Relaxed structures: P42/mnm MgF2(100) on Fm-3m KF(100)

5 cells of MgF2(100) on 5 of KF(100), with [011] along [001]; the film is strained by +4.5% and −4.0% in the plane and +0.2% along its normal. The learned potential PET-MAD placed the film on the substrate, for up to three pairs of terminations. DFT then relaxed up to 6 Å on each side of the interface, with the rest of the substrate held and the rest of the film rigid, and the same atoms of each slab alone.

The interface (115 F, 35 K and 40 Mg atoms), relaxed in r2SCAN+rVV10:
190
Lattice="3.7311 3.7311 0 -11.1933 7.4622 0 0 0 50.4" pbc="T T F"
K 0 0 7.077
F -1.866 1.864 7.099
F 1.865 1.864 7.099
K -3.731 3.731 7.077
K 0 3.731 7.077
F -5.597 5.595 7.099
F -1.866 5.595 7.099
K -7.462 7.462 7.077
K -3.731 7.462 7.077
F -5.597 9.326 7.099
F 0.004 0.005 9.71
K -1.857 1.873 9.723
K 1.875 1.873 9.723
F -3.727 3.736 9.71
F 0.004 3.736 9.71
K -5.588 5.604 9.723
K -1.857 5.604 9.723
F -7.459 7.468 9.71
F -3.728 7.468 9.71
K -5.588 9.335 9.723
K 0 0 12.367
F -1.866 1.866 12.367
F 1.866 1.866 12.367
K -3.731 3.731 12.367
K 0 3.731 12.367
F -5.597 5.597 12.367
F -1.866 5.597 12.367
K -7.462 7.462 12.367
K -3.731 7.462 12.367
F -5.597 9.328 12.367
F 0 0 15.005
K -1.866 1.866 15.005
K 1.866 1.866 15.005
F -3.731 3.731 15.005
F 0 3.731 15.005
K -5.597 5.597 15.005
K -1.866 5.597 15.005
F -7.462 7.462 15.005
F -3.731 7.462 15.005
K -5.597 9.328 15.005
K 0 0 17.643
F -1.866 1.866 17.643
F 1.866 1.866 17.643
K -3.731 3.731 17.643
K 0 3.731 17.643
F -5.597 5.597 17.643
F -1.866 5.597 17.643
K -7.462 7.462 17.643
K -3.731 7.462 17.643
F -5.597 9.328 17.643
F 3.676 3.708 20.215
K -9.353 9.281 20.25
K -5.592 9.36 20.228
K -1.893 1.831 20.286
F -0.076 3.742 20.299
K -1.85 5.59 20.283
K -5.572 5.676 20.325
F -7.404 7.44 20.272
F -3.785 3.792 20.433
F -3.623 7.46 20.4
F -9.389 9.156 22.741
F -5.572 9.357 22.662
F -2.009 1.823 22.788
K -7.55 11.073 22.898
K -7.471 7.556 23.046
K 0.07 3.487 23.053
K -3.718 3.658 23.2
K -3.695 7.798 23.246
F -5.412 6.053 23.86
F -2.197 5.909 24.139
F 1.776 3.553 25.219
F -6.547 10.309 25.232
F -7.457 5.554 25.317
F -1.105 3.835 25.355
F -4.177 4.364 25.495
Mg -5.541 5.716 25.825
Mg -2.485 5.175 25.956
Mg 3.338 3.733 26.331
Mg 0.419 4.428 26.324
Mg -8.652 6.665 26.297
F -3.916 6.584 26.741
F -0.837 5.811 26.943
F -6.977 7.459 26.88
F -1.622 1.368 27.088
F -9.877 8.105 27.076
F -5.802 4.697 27.547
F -2.688 3.974 27.647
F 0.269 3.154 27.733
F -5.048 9.142 27.707
F -8.012 9.892 27.708
Mg -4.446 3.429 28.389
Mg -3.719 7.774 28.393
Mg -1.484 2.661 28.536
Mg -6.708 8.518 28.507
Mg 1.513 1.848 28.59
F 0.553 5.798 29.344
F -2.398 6.529 29.29
F -5.396 7.233 29.318
F -0.19 1.313 29.395
F -8.387 8.008 29.38
F -4.274 4.683 29.908
F -7.264 5.393 29.915
F -6.523 9.882 29.94
F 1.695 3.174 29.978
F -1.287 3.922 29.977
Mg 3.375 3.715 30.813
Mg 0.39 4.461 30.813
Mg -2.595 5.207 30.813
Mg -5.58 5.953 30.813
Mg -8.565 6.7 30.813
F -1.667 1.24 31.709
F -0.921 5.718 31.709
F -3.906 6.464 31.709
F -6.891 7.21 31.709
F -9.876 7.956 31.709
F 0.197 3.105 32.215
F -2.788 3.852 32.215
F -5.772 4.598 32.215
F -5.026 9.075 32.215
F -8.011 9.821 32.215
Mg 1.509 1.849 33.111
Mg -1.476 2.595 33.111
Mg -4.461 3.342 33.111
Mg -3.715 7.819 33.111
Mg -6.7 8.565 33.111
F -0.165 1.338 34.007
F 0.581 5.815 34.007
F -2.404 6.561 34.007
F -5.388 7.307 34.007
F -8.373 8.054 34.007
F 1.701 3.204 34.514
F -1.283 3.95 34.514
F -4.268 4.697 34.514
F -7.253 5.443 34.514
F -6.507 9.92 34.514
Mg 3.375 3.715 35.41
Mg 0.39 4.461 35.41
Mg -2.595 5.207 35.41
Mg -5.58 5.953 35.41
Mg -8.565 6.7 35.41
F -1.667 1.24 36.306
F -0.921 5.718 36.306
F -3.906 6.464 36.306
F -6.891 7.21 36.306
F -9.876 7.956 36.306
F 0.197 3.105 36.812
F -2.788 3.852 36.812
F -5.772 4.598 36.812
F -5.026 9.075 36.812
F -8.011 9.821 36.812
Mg 1.509 1.849 37.708
Mg -1.476 2.595 37.708
Mg -4.461 3.342 37.708
Mg -3.715 7.819 37.708
Mg -6.7 8.565 37.708
F -0.171 1.312 38.587
F 0.575 5.789 38.587
F -2.41 6.535 38.587
F -5.395 7.281 38.587
F -8.38 8.027 38.587
F 1.692 3.175 39.152
F -1.293 3.921 39.152
F -4.277 4.667 39.152
F -7.262 5.413 39.152
F -6.516 9.891 39.152
Mg 3.377 3.717 40.024
Mg 0.392 4.463 40.024
Mg -2.593 5.21 40.024
Mg -5.577 5.956 40.024
Mg -8.562 6.702 40.024
F -1.647 1.302 40.877
F -0.901 5.779 40.877
F -3.885 6.525 40.877
F -6.87 7.271 40.877
F -9.855 8.018 40.877
F 0.216 3.224 41.538
F -2.769 3.97 41.538
F -5.754 4.717 41.538
F -5.008 9.194 41.538
F -7.993 9.94 41.538
Mg 1.489 1.792 42.369
Mg -1.496 2.538 42.369
Mg -4.481 3.285 42.369
Mg -3.735 7.762 42.369
Mg -6.72 8.508 42.369
F -0.145 1.572 43.328
F -3.129 2.318 43.328
F -2.383 6.796 43.328
F -5.368 7.542 43.328
F -8.353 8.288 43.328

The strained slab of P42/mnm MgF2(100) alone (80 F and 40 Mg atoms), relaxed in r2SCAN+rVV10:
120
Lattice="3.7311 3.7311 0 -11.1933 7.4622 0 0 0 32" pbc="T T F"
F 1.718 3.423 6.952
F -1.267 4.169 6.952
F -4.252 4.915 6.953
F -7.237 5.662 6.952
F -6.49 10.138 6.952
Mg 3.356 3.662 7.889
Mg 0.371 4.408 7.89
Mg -2.614 5.154 7.89
Mg -5.599 5.9 7.89
Mg -8.584 6.647 7.889
F -1.65 1.368 8.719
F -0.904 5.846 8.719
F -3.889 6.592 8.719
F -6.873 7.338 8.719
F -9.858 8.084 8.719
F 0.217 3.174 9.382
F -2.768 3.92 9.382
F -5.753 4.666 9.382
F -5.007 9.143 9.381
F -7.992 9.889 9.382
Mg 1.509 1.86 10.229
Mg -1.476 2.606 10.229
Mg -4.461 3.352 10.229
Mg -3.714 7.83 10.229
Mg -6.699 8.576 10.229
F -0.176 1.314 11.102
F 0.57 5.791 11.102
F -2.415 6.537 11.102
F -5.399 7.283 11.101
F -8.384 8.03 11.102
F 1.694 3.181 11.675
F -1.291 3.928 11.675
F -4.276 4.674 11.675
F -7.261 5.42 11.675
F -6.515 9.897 11.675
Mg 3.374 3.719 12.552
Mg 0.389 4.465 12.552
Mg -2.595 5.211 12.552
Mg -5.58 5.957 12.552
Mg -8.565 6.704 12.552
F -1.668 1.244 13.448
F -0.922 5.722 13.448
F -3.907 6.468 13.448
F -6.892 7.214 13.448
F -9.877 7.96 13.448
F 0.197 3.109 13.954
F -2.788 3.856 13.954
F -5.773 4.602 13.954
F -5.027 9.079 13.954
F -8.012 9.825 13.954
Mg 1.508 1.853 14.85
Mg -1.477 2.599 14.85
Mg -4.462 3.346 14.85
Mg -3.715 7.823 14.85
Mg -6.7 8.569 14.85
F -0.165 1.342 15.745
F 0.581 5.819 15.745
F -2.404 6.565 15.745
F -5.389 7.311 15.745
F -8.374 8.058 15.745
F 1.701 3.208 16.252
F -1.284 3.954 16.252
F -4.269 4.701 16.252
F -7.254 5.447 16.252
F -6.508 9.924 16.252
Mg 3.374 3.719 17.148
Mg 0.389 4.465 17.148
Mg -2.595 5.211 17.148
Mg -5.58 5.957 17.148
Mg -8.565 6.704 17.148
F -1.668 1.244 18.044
F -0.922 5.722 18.044
F -3.907 6.468 18.044
F -6.892 7.214 18.044
F -9.877 7.96 18.044
F 0.197 3.109 18.55
F -2.788 3.856 18.55
F -5.773 4.602 18.55
F -5.027 9.079 18.55
F -8.012 9.825 18.55
Mg 1.508 1.853 19.447
Mg -1.477 2.599 19.447
Mg -4.462 3.346 19.447
Mg -3.715 7.823 19.447
Mg -6.7 8.569 19.447
F -0.172 1.315 20.326
F 0.574 5.793 20.326
F -2.411 6.539 20.326
F -5.395 7.285 20.326
F -8.38 8.031 20.326
F 1.692 3.179 20.891
F -1.293 3.925 20.891
F -4.278 4.671 20.891
F -7.263 5.417 20.891
F -6.517 9.895 20.891
Mg 3.377 3.721 21.763
Mg 0.392 4.468 21.763
Mg -2.593 5.214 21.763
Mg -5.578 5.96 21.763
Mg -8.563 6.706 21.763
F -1.647 1.306 22.616
F -0.901 5.783 22.616
F -3.886 6.529 22.616
F -6.871 7.275 22.616
F -9.856 8.022 22.616
F 0.215 3.228 23.276
F -2.77 3.974 23.276
F -5.755 4.721 23.276
F -5.008 9.198 23.276
F -7.993 9.944 23.276
Mg 1.488 1.796 24.107
Mg -1.497 2.542 24.107
Mg -4.482 3.289 24.107
Mg -3.736 7.766 24.107
Mg -6.72 8.512 24.107
F -0.145 1.576 25.067
F -3.13 2.322 25.067
F -2.384 6.8 25.067
F -5.369 7.546 25.067
F -8.354 8.292 25.067
